Relaxed crystal structures

NbN (P63/mmc), relaxed in r2SCAN:
{"group": "P6_3/mmc", "cell": {"a": 2.971, "c": 5.579}, "sites": [["Nb", "2c", "1/3", "2/3", 0.25], ["N", "2a", 0, 0, 0]]}

Nb4N3 (I4/mmm), relaxed in r2SCAN:
{"group": "I4/mmm", "cell": {"a": 4.396, "c": 8.614}, "sites": [["Nb", "4c", 0, 0.5, 0], ["Nb", "4e", 0, 0, 0.259], ["N", "2a", 0, 0, 0], ["N", "4d", 0, 0.5, 0.25]]}

ScTi9N9 (P-1), relaxed in r2SCAN:
{"group": "P-1", "cell": {"a": 5.199, "b": 6.017, "c": 6.735, "alpha": 77.12, "beta": 75.06, "gamma": 73.18}, "sites": [["Sc", "1a", 0, 0, 0], ["Ti", "1c", 0, 0.5, 0], ["Ti", "2i", 0.1865, 0.2969, 0.6016], ["Ti", "2i", 0.1908, 0.807, 0.6062], ["Ti", "2i", 0.3921, 0.6034, 0.1906], ["Ti", "2i", 0.3968, 0.1012, 0.2061], ["N", "1f", 0.5, 0, 0.5], ["N", "2i", 0.098, 0.4006, 0.3008], ["N", "2i", 0.1016, 0.8975, 0.3067], ["N", "2i", 0.3067, 0.2051, 0.896], ["N", "2i", 0.3066, 0.6935, 0.8982]]}
